Relaxed surfaces of InZnNS (Pca21)

Miller indices refer to the conventional cell with roughly a = 6.3 Å, b = 7.5 Å, c = 6.0 Å. A slab's termination, or an adsorbate's site, needn't be the most stable one. Unless it was free, the lattice is the bulk crystal's, which may come from another functional.

A (010) slab (8 In, 8 N, 8 S and 8 Zn atoms), relaxed in r2SCAN:
32
Lattice="5.984 0 0 0 6.3546 0 0 0 27.1269" pbc="T T F"
S 2.153 0.494 7.017
S 5.145 2.684 7.017
Zn 5.944 0.628 7.636
Zn 2.952 2.55 7.636
N 2.259 3.701 9.045
N 5.251 5.831 9.045
In 0.085 3.824 9.072
In 3.077 5.708 9.072
N 2.262 0.531 10.73
In 0.104 0.655 10.687
In 3.096 2.522 10.687
N 5.254 2.646 10.73
Zn 5.777 3.527 12.408
Zn 2.785 6.004 12.408
S 2.121 3.75 12.657
S 5.113 5.782 12.657
S 2.121 0.572 14.47
S 5.113 2.605 14.47
Zn 5.777 0.35 14.719
Zn 2.785 2.827 14.719
N 2.262 3.709 16.397
In 0.104 3.832 16.44
In 3.096 5.7 16.44
N 5.254 5.823 16.397
N 2.259 0.524 18.082
In 0.085 0.646 18.055
In 3.077 2.531 18.055
N 5.251 2.654 18.082
Zn 5.944 3.805 19.491
Zn 2.952 5.727 19.491
S 2.153 3.671 20.11
S 5.145 5.861 20.11
